Relaxed structures from a DFT study of these cases:
- tricarbonyl(trimethylenemethane)ruthenium adsorbed on a full inhibitor layer of ethanol (bound by EtOH + OH* → C2H5O* + H2O; 4.7 per nm²) on amorphous Ta2O5 with 4.7 OH per nm²
- the reaction [C2H5O]* + Ru(tmm)(CO)3 → [C2H5O]Ru(tmm)(CO)2* + CO (Ru(tmm)(CO)3 = tricarbonyl(trimethylenemethane)ruthenium) at a full inhibitor layer of ethanol (bound by EtOH + OH* → C2H5O* + H2O; 4.7 per nm²) on amorphous Ta2O5 with 4.7 OH per nm²
- the reaction Ru(tmm)(CO)3 → Ru(tmm)(CO)2* + CO (Ru(tmm)(CO)3 = tricarbonyl(trimethylenemethane)ruthenium) at a full inhibitor layer of ethanol (bound by EtOH + OH* → C2H5O* + H2O; 4.7 per nm²) on amorphous Ta2O5 with 4.7 OH per nm²
- tricarbonyl(trimethylenemethane)ruthenium adsorbed on a full inhibitor layer of ethanol (bound by EtOH + OH* → C2H5O* + H2O; 4.7 per nm²), less one molecule per cell, on amorphous Ta2O5 with 4.7 OH per nm²
- the reaction O-H* + Ru(tmm)(CO)3 → O-Ru(CO)3(tmm·H)* (Ru(tmm)(CO)3 = tricarbonyl(trimethylenemethane)ruthenium) at a full inhibitor layer of ethanol (bound by EtOH + OH* → C2H5O* + H2O; 4.7 per nm²), less one molecule per cell, on amorphous Ta2O5 with 4.7 OH per nm²
- the reaction [C2H5O]* + Ru(tmm)(CO)3 → [C2H5O]Ru(tmm)(CO)2* + CO (Ru(tmm)(CO)3 = tricarbonyl(trimethylenemethane)ruthenium) at a full inhibitor layer of ethanol (bound by EtOH + OH* → C2H5O* + H2O; 4.7 per nm²), less one molecule per cell, on amorphous Ta2O5 with 4.7 OH per nm²
- the reaction Ru(tmm)(CO)3 → Ru(tmm)(CO)2* + CO (Ru(tmm)(CO)3 = tricarbonyl(trimethylenemethane)ruthenium) at a full inhibitor layer of ethanol (bound by EtOH + OH* → C2H5O* + H2O; 4.7 per nm²), less one molecule per cell, on amorphous Ta2O5 with 4.7 OH per nm²

They can include metastable forms and reference structures, such as a clean host or a free molecule. Learned potentials proposed many of the starting structures, and made any amorphous part.

A slab (C17H38O69RuTa24), relaxed in r2SCAN+rVV10 with the first 49 atoms held:
149
Lattice="11.1278 0 0 -0.443 11.4116 0 0 0 30" pbc="T T F"
H 3.724 9.519 6
H 2.882 7.387 6.176
O 2.842 9.295 6.318
O 2.924 6.495 6.567
H 0.595 9.244 6.573
H 1.854 0.684 7.546
O 0.745 9.534 7.479
H 6.773 5.905 7.679
O 9.882 7.999 7.74
O 7.698 6.181 7.752
O 4.599 10.291 7.785
O 2.536 0.328 8.125
O 4.84 5.154 8.054
Ta 2.679 9.712 8.248
Ta 3.183 6.081 8.387
O 7.596 0.341 8.471
O 9.711 10.951 8.577
H 5.228 4.593 8.747
O 1.61 5.16 8.701
O 10.525 2.332 8.774
O 10.202 5.142 8.752
Ta 9.133 6.652 8.841
O 3.209 7.957 8.753
Ta 5.841 0.005 9.033
O 1.934 2.64 8.963
Ta 10.502 9.309 9.037
O 4.866 1.625 9.154
Ta 9.224 1.087 9.33
Ta 0.371 3.85 9.551
O 7.918 2.576 9.663
O 1.227 9.525 9.707
Ta 3.028 1.444 9.814
O 8.508 8.423 9.819
O 3.427 10.754 9.916
O -0.254 7.551 10.129
O 3.652 5.793 10.381
O 8.093 5.995 10.474
O 5.946 4.169 10.618
O 5.814 10.594 10.649
Ta 7.89 4.029 10.814
O 9.86 3.814 10.904
O 9.649 0.663 11.041
O 5.704 8.032 10.97
O 10.435 9.963 11.014
O 1.763 1.004 11.234
O 3.557 2.826 11.165
O 1.224 3.877 11.188
Ta 7.494 7.897 11.373
O 2.809 8.551 11.393
Ta 4.325 4.624 11.567
Ta 0.81 8.397 11.559
Ta 4.376 9.516 11.603
Ta -0.198 11.39 12.212
O 1.226 6.755 12.43
O 7.712 9.425 12.432
O 3.812 11.21 12.497
O -0.041 2.014 12.553
O 8.012 3.476 12.568
Ta 1.95 2.727 12.7
O 10.185 8.086 12.719
O 0.987 9.966 12.727
Ta 10.047 3.586 12.94
O 2.901 4.617 12.932
O 5.342 5.558 12.927
O 9.894 5.432 13.012
O 7.628 6.853 13.044
O 4.836 8.975 13.358
O 3.58 2.325 13.665
O 9.716 11.102 13.696
O 1.65 0.88 13.764
O 0.754 3.933 13.782
Ta 3.506 0.409 14.058
Ta 1.735 5.825 14.088
Ta 9.629 7.018 14.091
Ta 8.185 10.179 14.138
O 6.681 11.321 14.189
O 3.035 7.184 14.282
Ta 6.434 5.962 14.395
O 9.412 3.135 14.723
O 0.132 6.654 14.945
O 8.613 8.5 14.941
O 2.907 10.086 14.889
O 6.323 4.236 15.15
Ta 4.013 8.556 15.13
O 8.296 5.697 15.178
O 4.804 0.809 15.479
O 5.506 7.08 15.566
O 2.347 5.002 15.67
H 1.827 2.335 15.841
Ta 8.089 3.763 15.853
Ta 6.537 0.342 16.021
H 3.882 3.727 16.082
O 5.504 9.695 16.055
O 8.056 10.847 16.11
O 7.338 2.051 16.192
H 10.79 0.742 16.413
H 1.17 9.022 16.372
C 2.938 4.063 16.528
C 2.017 2.881 16.766
O 3.049 8.305 16.758
H 5.892 9.226 16.816
H 9.608 9.798 16.946
H 1.051 3.215 17.147
C 1.744 8.607 17.21
C 8.987 10.668 17.179
C 10.269 0.506 17.344
H 2.47 2.194 17.487
O 8.911 4.039 17.494
H 3.17 4.563 17.476
H 1.256 7.671 17.506
H 9.645 1.361 17.611
C 7.885 7.14 17.677
O 9.02 7.323 17.757
O 6.422 0.168 17.911
C 6.024 4.893 17.967
Ru 6.052 6.76 17.967
H 2.25 10.53 18.039
H 11.015 0.363 18.13
H 8.422 10.439 18.089
O 5.921 3.769 18.219
H 4.612 9.242 18.443
C 1.781 9.596 18.358
H 3.285 7.058 18.541
H 10.868 5.411 18.583
H 0.763 9.812 18.692
C 9.092 4.241 18.882
C 5.411 8.711 18.943
H 7.241 1.686 19.005
H 0.053 3.71 18.972
C 4.102 6.649 19.115
C 6.717 0.735 19.162
C 10.538 4.564 19.184
H 8.435 5.055 19.201
H 2.339 9.198 19.208
H 6.232 9.315 19.31
H 4.78 1.628 19.403
H 8.772 3.329 19.398
H 3.941 5.692 19.599
C 5.107 7.504 19.641
H 7.392 0.064 19.711
C 5.44 0.952 19.946
H 4.92 0.004 20.099
C 6.282 6.801 20.097
H 10.644 4.821 20.24
H 7.133 7.382 20.436
H 6.155 5.838 20.58
H 5.661 1.39 20.922
C 6.127 9.663 22.156
O 5.094 9.677 22.604

A slab (C16H38O68RuTa24), relaxed in r2SCAN+rVV10 with the first 49 atoms held:
147
Lattice="11.1278 0 0 -0.443 11.4116 0 0 0 30" pbc="T T F"
H 3.724 9.519 6
H 2.882 7.387 6.176
O 2.842 9.295 6.318
O 2.924 6.495 6.567
H 0.595 9.244 6.573
H 1.854 0.684 7.546
O 0.745 9.534 7.479
H 6.773 5.905 7.679
O 9.882 7.999 7.74
O 7.698 6.181 7.752
O 4.599 10.291 7.785
O 2.536 0.328 8.125
O 4.84 5.154 8.054
Ta 2.679 9.712 8.248
Ta 3.183 6.081 8.387
O 7.596 0.341 8.471
O 9.711 10.951 8.577
H 5.228 4.593 8.747
O 1.61 5.16 8.701
O 10.525 2.332 8.774
O 10.202 5.142 8.752
Ta 9.133 6.652 8.841
O 3.209 7.957 8.753
Ta 5.841 0.005 9.033
O 1.934 2.64 8.963
Ta 10.502 9.309 9.037
O 4.866 1.625 9.154
Ta 9.224 1.087 9.33
Ta 0.371 3.85 9.551
O 7.918 2.576 9.663
O 1.227 9.525 9.707
Ta 3.028 1.444 9.814
O 8.508 8.423 9.819
O 3.427 10.754 9.916
O -0.254 7.551 10.129
O 3.652 5.793 10.381
O 8.093 5.995 10.474
O 5.946 4.169 10.618
O 5.814 10.594 10.649
Ta 7.89 4.029 10.814
O 9.86 3.814 10.904
O 9.649 0.663 11.041
O 5.704 8.032 10.97
O 10.435 9.963 11.014
O 1.763 1.004 11.234
O 3.557 2.826 11.165
O 1.224 3.877 11.188
Ta 7.494 7.897 11.373
O 2.809 8.551 11.393
Ta 4.326 4.627 11.571
Ta 0.812 8.398 11.559
Ta 4.377 9.513 11.608
Ta -0.199 11.39 12.211
O 1.235 6.759 12.434
O 7.717 9.426 12.426
O -0.039 2.012 12.548
O 3.81 11.202 12.501
O 8.014 3.478 12.568
Ta 1.956 2.722 12.702
O 10.194 8.088 12.725
O 0.992 9.97 12.724
Ta 10.054 3.586 12.929
O 2.904 4.61 12.944
O 5.344 5.566 12.926
O 9.904 5.435 13.005
O 7.636 6.854 13.041
O 4.832 8.962 13.363
O 3.588 2.313 13.657
O 9.716 11.105 13.693
O 1.646 0.884 13.772
O 0.75 3.926 13.78
Ta 3.501 0.398 14.062
Ta 1.716 5.817 14.094
Ta 9.624 7.015 14.087
Ta 8.187 10.175 14.136
O 6.667 11.291 14.189
O 3.032 7.161 14.304
Ta 6.438 5.971 14.398
O 9.413 3.132 14.711
O 8.61 8.497 14.937
O 2.901 10.073 14.885
O 0.124 6.646 14.956
O 6.318 4.248 15.145
Ta 4.008 8.543 15.138
O 8.299 5.698 15.173
O 4.804 0.793 15.477
O 5.506 7.08 15.572
H 4.048 3.883 15.696
O 2.323 4.969 15.673
Ta 8.084 3.748 15.835
Ta 6.535 0.323 16.024
H 2.021 2.387 16.13
O 5.491 9.689 16.082
O 8.07 10.858 16.1
O 7.332 2.039 16.165
H 10.8 0.795 16.254
C 3.235 4.157 16.374
H 1.16 9.009 16.355
O 3.039 8.305 16.764
C 2.591 2.892 16.916
H 5.845 9.229 16.867
H 9.672 9.863 16.906
C 9.05 10.733 17.133
C 10.324 0.586 17.215
H 3.655 4.753 17.191
C 1.737 8.635 17.209
H 3.374 2.214 17.264
H 0.315 4.39 17.288
H 9.701 1.441 17.485
O 8.852 4.068 17.481
H 10.759 5.993 17.521
H 1.251 7.716 17.556
H 1.913 3.095 17.746
C 7.833 7.248 17.733
O 8.947 7.531 17.819
O 6.442 0.186 17.918
H 2.258 10.591 17.949
H 11.106 0.476 17.971
C 6.068 4.912 18.022
C -0.156 5.048 18.017
Ru 6.026 6.783 18.015
H 8.53 10.531 18.075
O 5.986 3.788 18.276
C 1.78 9.676 18.309
H 4.546 9.243 18.49
C 9.706 4.422 18.551
H 3.246 7.044 18.57
H 0.764 9.915 18.629
H 0.551 5.23 18.831
H 7.353 1.707 18.938
C 5.35 8.719 18.991
C 6.83 0.764 19.141
H 9.918 3.506 19.113
C 4.067 6.639 19.143
H 9.155 5.106 19.206
H 2.333 9.313 19.178
H 6.155 9.336 19.372
H 4.918 1.674 19.508
H 7.533 0.09 19.648
H 3.914 5.677 19.619
C 5.055 7.506 19.684
C 5.613 1.001 20.011
C 6.235 6.817 20.144
H 5.104 0.058 20.217
H 7.075 7.406 20.494
H 6.121 5.848 20.617
H 5.909 1.454 20.961

A slab (C10H32O66Ta24), relaxed in r2SCAN+rVV10 with the first 49 atoms held:
132
Lattice="11.1278 0 0 -0.443 11.4116 0 0 0 27.5" pbc="T T F"
H 3.724 9.519 6
H 2.882 7.387 6.176
O 2.842 9.295 6.318
O 2.924 6.495 6.567
H 0.595 9.244 6.573
H 1.854 0.684 7.546
O 0.745 9.534 7.479
H 6.773 5.905 7.679
O 9.882 7.999 7.74
O 7.698 6.181 7.752
O 4.599 10.291 7.785
O 2.536 0.328 8.125
O 4.84 5.154 8.054
Ta 2.679 9.712 8.248
Ta 3.183 6.081 8.387
O 7.596 0.341 8.471
O 9.711 10.951 8.577
H 5.228 4.593 8.747
O 1.61 5.16 8.701
O 10.525 2.332 8.774
O 10.202 5.142 8.752
Ta 9.133 6.652 8.841
O 3.209 7.957 8.753
Ta 5.841 0.005 9.033
O 1.934 2.64 8.963
Ta 10.502 9.309 9.037
O 4.866 1.625 9.154
Ta 9.224 1.087 9.33
Ta 0.371 3.85 9.551
O 7.918 2.576 9.663
O 1.227 9.525 9.707
Ta 3.028 1.444 9.814
O 8.508 8.423 9.819
O 3.427 10.754 9.916
O -0.254 7.551 10.129
O 3.652 5.793 10.381
O 8.093 5.995 10.474
O 5.946 4.169 10.618
O 5.814 10.594 10.649
Ta 7.89 4.029 10.814
O 9.86 3.814 10.904
O 9.649 0.663 11.041
O 5.704 8.032 10.97
O 10.435 9.963 11.014
O 1.763 1.004 11.234
O 3.557 2.826 11.165
O 1.224 3.877 11.188
Ta 7.494 7.897 11.373
O 2.809 8.551 11.393
Ta 4.319 4.613 11.555
Ta 0.817 8.399 11.562
Ta 4.372 9.522 11.611
Ta -0.198 11.393 12.208
O 1.254 6.756 12.445
O 7.725 9.402 12.458
O 3.785 11.219 12.504
O -0.05 2.016 12.556
O 8.001 3.501 12.582
Ta 1.943 2.726 12.705
O 10.233 8.094 12.749
O 1.004 9.977 12.717
O 2.908 4.627 12.94
O 5.363 5.535 12.888
Ta 10.04 3.583 12.964
O 9.929 5.433 12.994
O 7.692 6.839 13.018
O 4.811 9.008 13.362
O 3.566 2.326 13.673
O 9.719 11.098 13.69
O 1.64 0.882 13.769
O 0.753 3.924 13.794
Ta 3.495 0.405 14.075
Ta 1.741 5.819 14.096
Ta 9.652 7.002 14.092
Ta 8.213 10.153 14.169
O 6.663 11.245 14.213
Ta 6.472 5.968 14.328
O 2.931 7.265 14.407
O 9.4 3.175 14.749
O 0.128 6.594 14.982
O 8.672 8.49 14.974
O 2.924 10.12 14.988
O 6.279 4.292 15.24
O 8.317 5.698 15.177
Ta 4.039 8.574 15.171
O 5.598 7.216 15.296
O 4.839 0.864 15.452
O 2.392 4.967 15.657
H 3.944 3.657 15.818
Ta 8.021 3.782 15.861
Ta 6.543 0.346 16.019
H 1.757 2.402 15.978
O 8.094 10.875 16.11
H 11.104 0.241 16.228
O 5.479 9.758 16.181
O 7.355 2.053 16.27
C 3.109 4.028 16.42
H 0.863 8.927 16.519
C 2.219 2.875 16.847
O 3.418 8.154 16.916
H 5.547 9.478 17.102
H 9.407 9.661 17.113
C 10.541 0.301 17.162
H 10.124 1.307 17.243
C 8.997 10.673 17.198
H 3.524 4.541 17.299
H -0.06 5.282 17.332
H 1.929 6.806 17.264
H 2.815 2.126 17.376
H 1.417 3.213 17.505
O 8.563 4.293 17.575
C 1.194 8.816 17.553
H 8.829 6.328 17.662
C 2.283 7.766 17.654
O 6.433 0.151 17.941
H 1.562 9.784 17.9
H 0.105 0.145 17.993
H 8.421 10.733 18.126
C 9.115 5.435 18.229
H 0.335 8.528 18.164
H 5.469 2.643 18.284
C 10.616 5.307 18.326
H 2.585 7.62 18.698
H 7.665 1.573 18.783
H 10.888 4.398 18.864
H -0.099 6.163 18.865
C 6.727 1.046 18.999
C 5.604 2.047 19.189
H 8.653 5.491 19.218
H 4.666 1.533 19.406
H 6.873 0.456 19.911
H 5.831 2.723 20.016

A slab (C17H38O69RuTa24), relaxed in r2SCAN+rVV10 with the first 49 atoms held:
149
Lattice="11.1278 0 0 -0.443 11.4116 0 0 0 30" pbc="T T F"
H 3.724 9.519 6
H 2.882 7.387 6.176
O 2.842 9.295 6.318
O 2.924 6.495 6.567
H 0.595 9.244 6.573
H 1.854 0.684 7.546
O 0.745 9.534 7.479
H 6.773 5.905 7.679
O 9.882 7.999 7.74
O 7.698 6.181 7.752
O 4.599 10.291 7.785
O 2.536 0.328 8.125
O 4.84 5.154 8.054
Ta 2.679 9.712 8.248
Ta 3.183 6.081 8.387
O 7.596 0.341 8.471
O 9.711 10.951 8.577
H 5.228 4.593 8.747
O 1.61 5.16 8.701
O 10.525 2.332 8.774
O 10.202 5.142 8.752
Ta 9.133 6.652 8.841
O 3.209 7.957 8.753
Ta 5.841 0.005 9.033
O 1.934 2.64 8.963
Ta 10.502 9.309 9.037
O 4.866 1.625 9.154
Ta 9.224 1.087 9.33
Ta 0.371 3.85 9.551
O 7.918 2.576 9.663
O 1.227 9.525 9.707
Ta 3.028 1.444 9.814
O 8.508 8.423 9.819
O 3.427 10.754 9.916
O -0.254 7.551 10.129
O 3.652 5.793 10.381
O 8.093 5.995 10.474
O 5.946 4.169 10.618
O 5.814 10.594 10.649
Ta 7.89 4.029 10.814
O 9.86 3.814 10.904
O 9.649 0.663 11.041
O 5.704 8.032 10.97
O 10.435 9.963 11.014
O 1.763 1.004 11.234
O 3.557 2.826 11.165
O 1.224 3.877 11.188
Ta 7.494 7.897 11.373
O 2.809 8.551 11.393
Ta 4.321 4.618 11.555
Ta 0.808 8.391 11.573
Ta 4.371 9.518 11.601
Ta -0.195 11.39 12.21
O 1.275 6.764 12.471
O 7.721 9.4 12.463
O 3.809 11.191 12.529
O -0.044 2.012 12.566
O 7.994 3.469 12.562
Ta 1.942 2.731 12.707
O 1 9.969 12.723
O 5.352 5.596 12.839
O 10.239 8.072 12.762
O 2.905 4.629 12.945
Ta 10.017 3.568 12.968
O 9.894 5.413 13.023
O 7.7 6.836 13.017
O 4.822 8.958 13.365
O 3.582 2.329 13.66
O 9.709 11.101 13.677
O 1.662 0.877 13.776
O 0.742 3.922 13.796
Ta 3.523 0.426 14.088
Ta 1.732 5.804 14.119
Ta 9.627 6.999 14.115
Ta 8.197 10.174 14.176
O 6.644 11.256 14.222
Ta 6.474 5.939 14.304
O 2.857 7.302 14.53
O 9.328 3.143 14.733
O 6.336 4.203 15.045
O 0.104 6.55 14.983
O 8.667 8.514 14.979
O 2.983 10.121 15
Ta 4.082 8.576 15.14
O 8.284 5.734 15.225
O 5.555 7.143 15.303
O 4.845 0.886 15.473
O 2.397 4.936 15.657
H 1.08 8.902 15.828
H 1.779 2.355 15.949
Ta 8.033 3.791 15.904
H 0.038 0.284 16.005
H 3.951 3.654 15.966
Ta 6.555 0.37 16.051
O 5.507 9.749 16.135
O 8.115 10.957 16.096
O 7.326 2.085 16.376
C 3.057 4.015 16.488
C 2.144 2.858 16.847
C 10.63 0.481 16.935
H 10.236 1.498 16.892
C 1.167 8.869 16.913
H 1.938 6.856 17.047
O 3.557 8.132 17.075
H 5.572 9.44 17.056
H 9.457 9.867 17.196
C 9.076 10.891 17.159
H 0.195 8.57 17.316
H 1.402 9.874 17.272
H 1.272 3.203 17.405
O 9.003 4.243 17.44
H 3.378 4.544 17.395
C 2.178 7.859 17.411
H 2.688 2.131 17.456
H 0.192 5.508 17.578
O 6.316 4.87 17.686
H 8.94 6.277 17.707
H 0.214 0.429 17.762
O 6.392 0.098 17.944
C 5.727 5.839 17.956
H 8.546 11.083 18.094
C 9.283 5.383 18.241
H 5.142 2.417 18.478
C 10.766 5.459 18.518
H 2.113 7.844 18.497
C 6.493 8.337 18.633
Ru 4.927 7.306 18.76
O 7.551 8.77 18.805
H 7.442 1.579 18.913
C 6.575 0.927 19.077
H -0.026 4.586 19.08
H -0.143 6.356 19.101
H 8.704 5.3 19.167
C 5.336 1.761 19.33
H 4.467 1.118 19.481
H 2.362 6.296 19.69
H 6.792 0.28 19.935
C 3.398 6.1 19.931
H 3.666 5.054 20.033
C 10.701 9.117 20.058
O 10.472 10.218 20.113
H 5.47 2.382 20.219
H 2.901 8.771 20.195
C 3.905 8.442 20.44
C 5.555 6.725 20.738
C 4.154 7.058 20.668
H 5.832 5.682 20.835
H 4.538 9.171 20.929
H 6.234 7.429 21.206

A slab (C16H38O68RuTa24), relaxed in r2SCAN+rVV10 with the first 49 atoms held:
147
Lattice="11.1278 0 0 -0.443 11.4116 0 0 0 30" pbc="T T F"
H 3.724 9.519 6
H 2.882 7.387 6.176
O 2.842 9.295 6.318
O 2.924 6.495 6.567
H 0.595 9.244 6.573
H 1.854 0.684 7.546
O 0.745 9.534 7.479
H 6.773 5.905 7.679
O 9.882 7.999 7.74
O 7.698 6.181 7.752
O 4.599 10.291 7.785
O 2.536 0.328 8.125
O 4.84 5.154 8.054
Ta 2.679 9.712 8.248
Ta 3.183 6.081 8.387
O 7.596 0.341 8.471
O 9.711 10.951 8.577
H 5.228 4.593 8.747
O 1.61 5.16 8.701
O 10.525 2.332 8.774
O 10.202 5.142 8.752
Ta 9.133 6.652 8.841
O 3.209 7.957 8.753
Ta 5.841 0.005 9.033
O 1.934 2.64 8.963
Ta 10.502 9.309 9.037
O 4.866 1.625 9.154
Ta 9.224 1.087 9.33
Ta 0.371 3.85 9.551
O 7.918 2.576 9.663
O 1.227 9.525 9.707
Ta 3.028 1.444 9.814
O 8.508 8.423 9.819
O 3.427 10.754 9.916
O -0.254 7.551 10.129
O 3.652 5.793 10.381
O 8.093 5.995 10.474
O 5.946 4.169 10.618
O 5.814 10.594 10.649
Ta 7.89 4.029 10.814
O 9.86 3.814 10.904
O 9.649 0.663 11.041
O 5.704 8.032 10.97
O 10.435 9.963 11.014
O 1.763 1.004 11.234
O 3.557 2.826 11.165
O 1.224 3.877 11.188
Ta 7.494 7.897 11.373
O 2.809 8.551 11.393
Ta 4.321 4.618 11.554
Ta 0.807 8.392 11.573
Ta 4.371 9.519 11.6
Ta -0.195 11.39 12.21
O 1.274 6.764 12.472
O 7.722 9.4 12.461
O 3.809 11.191 12.53
O -0.043 2.012 12.566
O 7.995 3.471 12.563
Ta 1.943 2.731 12.707
O 1.001 9.97 12.723
O 5.354 5.592 12.841
O 10.238 8.072 12.761
O 2.906 4.63 12.946
Ta 10.018 3.569 12.967
O 9.896 5.414 13.023
O 7.7 6.836 13.016
O 4.824 8.958 13.364
O 3.583 2.329 13.661
O 9.711 11.1 13.677
O 1.662 0.877 13.777
O 0.743 3.922 13.796
Ta 3.524 0.425 14.089
Ta 1.731 5.804 14.118
Ta 9.628 7 14.114
Ta 8.197 10.173 14.175
O 6.642 11.253 14.221
Ta 6.475 5.939 14.304
O 2.857 7.301 14.528
O 9.331 3.141 14.732
O 0.104 6.554 14.984
O 8.665 8.513 14.976
O 2.98 10.119 15
O 6.334 4.206 15.054
Ta 4.081 8.575 15.137
O 8.285 5.731 15.223
O 5.559 7.147 15.3
O 4.845 0.886 15.475
O 2.39 4.941 15.661
Ta 8.033 3.786 15.9
H 1.067 8.897 15.868
H -0.002 0.396 16.001
Ta 6.557 0.368 16.049
H 1.782 2.353 15.951
H 3.938 3.669 16.03
O 5.503 9.752 16.134
O 8.118 10.959 16.092
O 7.328 2.082 16.374
C 3.025 4.029 16.519
C 2.105 2.871 16.856
C 10.605 0.529 16.952
H 10.183 1.535 16.972
C 1.189 8.88 16.95
H 1.942 6.858 17.068
O 3.572 8.119 17.072
H 5.554 9.452 17.059
H 9.508 9.885 17.146
C 9.089 10.894 17.147
H 1.456 9.884 17.285
H 1.207 3.219 17.37
O 8.987 4.252 17.444
H 3.314 4.566 17.433
C 2.197 7.858 17.43
H 0.225 8.61 17.393
H 2.626 2.157 17.499
H 0.15 5.577 17.596
O 6.257 4.784 17.728
H 8.883 6.287 17.684
H 0.21 0.453 17.759
O 6.406 0.088 17.944
C 5.697 5.772 17.982
H 8.558 11.034 18.091
C 9.235 5.407 18.234
H 5.065 2.356 18.486
C 10.713 5.518 18.528
H 2.153 7.843 18.517
C 6.564 8.249 18.492
O 7.648 8.637 18.575
Ru 4.965 7.298 18.743
H 7.4 1.614 18.904
C 6.562 0.926 19.074
H -0.064 4.657 19.1
H -0.224 6.423 19.11
H 8.646 5.325 19.153
C 5.289 1.706 19.335
H 4.449 1.026 19.486
H 2.404 6.42 19.817
H 6.811 0.29 19.932
C 3.442 6.205 20.035
H 5.399 2.329 20.226
H 3.683 5.159 20.185
H 3.037 8.902 20.155
C 4.036 8.554 20.388
C 5.644 6.805 20.728
C 4.252 7.179 20.686
H 4.709 9.289 20.812
H 5.891 5.76 20.875
H 6.36 7.51 21.135
